Relaxed structures: In0.1875Al0.125Ga0.6875As0.875P0.125/In0.125Al0.8125Ga0.0625As on In0.25Al0.75As(001)

Each layer is strained to the substrate's lattice, and an alloy is one quasirandom cell.

Bulk In0.1875Al0.125Ga0.6875As0.875P0.125, strained in its (001) plane (2 Al, 14 As, 11 Ga, 3 In and 2 P atoms), relaxed in r2SCAN+rVV10:
32
Lattice="8.1614 0 0 0 8.1614 0 0 0 11.2929" pbc="T T T"
Ga 4.111 4.101 0.656
Ga 8.14 4.102 0.683
Ga 8.14 8.136 0.706
In 4.1 8.153 0.685
As 2.043 4.176 2.018
As 6.129 4.088 2.105
As 1.954 8.057 2.133
As 6.204 8.155 2.215
In 2.01 2.065 3.541
Ga 6.157 2.072 3.538
Ga 2.05 6.087 3.566
Ga 6.106 6.087 3.565
P 4.083 6.034 4.868
As 4.182 2.128 4.958
As 8.151 6.11 4.975
As 8.065 2.038 5.063
Al 4.098 4.146 6.325
Ga 8.142 4.097 6.38
In 4.133 8.1 6.373
Ga 8.099 8.136 6.425
As 2.038 4.086 7.726
As 6.123 4.106 7.753
As 1.954 8.157 7.833
P 6.203 8.148 7.855
Ga 6.153 2.031 9.136
Ga 6.156 6.14 9.138
Al 2.015 2.071 9.164
Ga 2.004 6.09 9.169
As 4.089 2.127 10.487
As 4.1 6.046 10.467
As 8.158 2.042 10.603
As 8.139 6.117 10.578

Bulk In0.125Al0.8125Ga0.0625As, strained in its (001) plane (13 Al, 16 As, 1 Ga and 2 In atoms), relaxed in r2SCAN+rVV10:
32
Lattice="8.1614 0 0 0 8.1614 0 0 0 11.3196" pbc="T T T"
In 0.02 0.014 0.684
Al 4.064 0.014 0.684
Al 0.015 4.066 0.682
Al 4.067 4.065 0.683
As 6.122 3.982 2.037
As 6.024 0.098 2.123
As 2.041 4.081 2.121
As 2.14 8.16 2.208
Al 2.055 2.056 3.562
Al 6.107 2.059 3.562
Al 2.055 6.105 3.562
In 6.108 6.101 3.562
As 0 2.041 4.955
As 4.082 2.053 4.978
As 0.097 6.121 5.037
As 3.983 6.114 5.062
Al 0.015 0.014 6.391
Al 4.066 0.016 6.396
Al 0.016 4.067 6.387
Al 4.067 4.068 6.391
As 2.04 0.011 7.806
As 6.121 0.001 7.779
As 2.052 4.069 7.782
As 6.111 4.077 7.755
Al 2.055 2.053 9.174
Al 6.103 2.053 9.172
Al 2.055 6.106 9.174
Ga 6.104 6.106 9.173
As 0.007 2.139 10.503
As 0.002 6.026 10.53
As 4.068 2.04 10.588
As 4.077 6.12 10.613

A superlattice of the two layers (21 Al, 45 As, 18 Ga, 9 In and 3 P atoms), relaxed in r2SCAN:
96
Lattice="8.1614 0 0 0 8.1614 0 0 0 33.9218" pbc="T T T"
In 4.091 0.011 0.7
Ga 0.005 4.093 0.694
Ga 0 8.146 0.723
Ga 4.079 4.081 0.75
As 6.145 4.087 2.118
As 2.022 4.153 2.092
As 1.959 8.069 2.168
As 6.209 8.153 2.214
Ga 6.165 2.068 3.547
In 2.005 2.051 3.604
Ga 2.048 6.091 3.592
Ga 6.112 6.088 3.576
P 4.088 6.034 4.882
As 4.197 2.127 4.979
As 8.149 6.115 4.994
As 8.052 2.034 5.094
Al 4.103 4.146 6.339
Ga 8.139 4.1 6.395
In 4.135 8.099 6.389
Ga 8.094 8.133 6.442
As 2.037 4.085 7.734
As 6.124 4.106 7.766
As 1.95 8.158 7.842
P 6.207 8.146 7.868
Ga 6.16 2.028 9.143
Ga 6.162 6.142 9.142
Al 2.01 2.07 9.171
Ga 2 6.092 9.174
As 4.091 2.116 10.475
As 4.102 6.059 10.45
As 8.157 2.046 10.62
As 8.136 6.113 10.59
Ga 4.118 4.106 11.9
Ga 8.13 4.106 12.002
Ga 8.137 8.131 12.008
In 4.102 8.152 11.979
As 2.083 4.189 13.272
As 6.082 4.091 13.395
As 1.956 8.048 13.423
As 6.2 8.155 13.519
In 2.051 2.083 14.779
Ga 6.111 2.079 14.832
Ga 2.092 6.071 14.845
Ga 6.072 6.085 14.866
As 8.088 2.164 16.242
As 0.007 5.993 16.184
P 4.077 6.112 16.243
As 4.152 2.04 16.303
Al 4.08 4.126 17.62
In 0.012 8.147 17.645
Al 4.079 8.109 17.611
Al 0.002 4.087 17.7
As 6.101 4.013 19.017
As 6.015 0.07 19.078
As 2.061 4.091 19.071
As 2.153 8.15 19.136
Al 2.068 2.052 20.488
Al 6.093 2.054 20.491
Al 2.06 6.109 20.508
In 6.104 6.107 20.552
As 0.001 2.041 21.869
As 4.08 2.05 21.917
As 0.109 6.123 21.987
As 3.971 6.116 22.021
Al 0.018 0.023 23.319
Al 4.062 0.021 23.333
Al 0.018 4.06 23.316
Al 4.063 4.064 23.329
As 2.038 0.014 24.731
As 6.12 0.005 24.698
As 2.049 4.066 24.714
As 6.112 4.076 24.682
Al 2.055 2.049 26.094
Al 6.1 2.05 26.091
Al 2.055 6.111 26.093
Ga 6.104 6.112 26.09
As 0.007 2.125 27.407
As 0.002 6.041 27.442
As 4.064 2.037 27.502
As 4.076 6.125 27.534
In 0.023 0.019 28.932
Al 4.062 0.02 28.924
Al 0.015 4.062 28.874
Al 4.062 4.061 28.91
As 6.139 3.966 30.224
As 2.016 4.077 30.323
As 6.019 0.113 30.364
As 2.145 0.003 30.46
In 6.121 6.079 31.735
Al 2.038 2.078 31.79
Al 6.126 2.084 31.79
Al 2.04 6.083 31.775
As 0.003 2.037 33.214
As 4.082 2.166 33.152
As 4 6.005 33.203
As 0.074 6.125 33.238
